Relaxed structures: P-3m1 PtSe2(0001) on Fm-3m CaF2(111)

1 cell of PtSe2(0001) on 1 of CaF2(111), with [1-210] along [10-1]; the film is strained by +2.9% and +2.9% in the plane and −4.2% along its normal. The learned potential PET-MAD placed the film on the substrate, for up to three pairs of terminations. DFT then relaxed up to 6 Å on each side of the interface, with the rest of the substrate held and the rest of the film rigid, and the same atoms of each slab alone.

The strained slab of P-3m1 PtSe2(0001) alone (3 Pt and 6 Se atoms), relaxed in r2SCAN+rVV10:
9
Lattice="3.8374 0 0 -1.9187 3.3233 0 0 0 25.92" pbc="T T F"
Se 1.917 3.32 6.6
Pt -0.001 2.212 7.848
Se 1.915 1.105 9.08
Se 1.913 3.321 11.716
Pt -0.005 2.213 12.961
Se 1.914 1.106 14.205
Se 1.915 3.323 16.842
Pt -0.002 2.216 18.073
Se 1.916 1.108 19.32
